Relaxed structures from a DFT study of the gas-phase abstraction Ir(EtCp)(chd) + OH → Ir(cyclo[C(CHCH3)CHCHCHCH])(chd) + H2O; chd: 1,3-cyclohexadiene

They can include metastable forms and fragments. Learned potentials proposed many of the starting structures.

The reactants' complex (13 C, 18 H, 1 Ir and 1 O atoms, doublet), relaxed in ωB97X-D3(BJ):
33
pbc="F F F"
Ir -0.559 0.261 -0.047
C 2.561 -1.167 1.208
H 2.819 -0.12 0.982
H 2.05 -1.591 0.33
H 3.5 -1.717 1.381
C 1.644 -1.25 2.433
H 1.428 -2.306 2.659
H 2.159 -0.838 3.318
C 0.335 -0.531 2.245
C -0.942 -1.13 2.196
H -1.123 -2.204 2.213
C -1.897 -0.122 1.827
H -2.975 -0.26 1.743
C -1.226 1.147 1.863
H -1.698 2.128 1.819
C 0.167 0.883 2.069
H 0.954 1.632 2.163
C 0.206 1.934 -1.12
H 0.723 2.747 -0.602
C -1.217 1.9 -1.216
H -1.843 2.696 -0.805
C -1.729 0.654 -1.746
H -2.813 0.513 -1.657
C -1.092 0.043 -2.985
H -1.465 -0.985 -3.1
H -1.419 0.605 -3.877
C 0.441 0.038 -2.847
H 0.809 -0.996 -2.803
H 0.928 0.53 -3.706
C 0.856 0.725 -1.558
H 1.917 0.634 -1.3
O -0.313 -1.725 -0.524
H -1.187 -2.128 -0.555
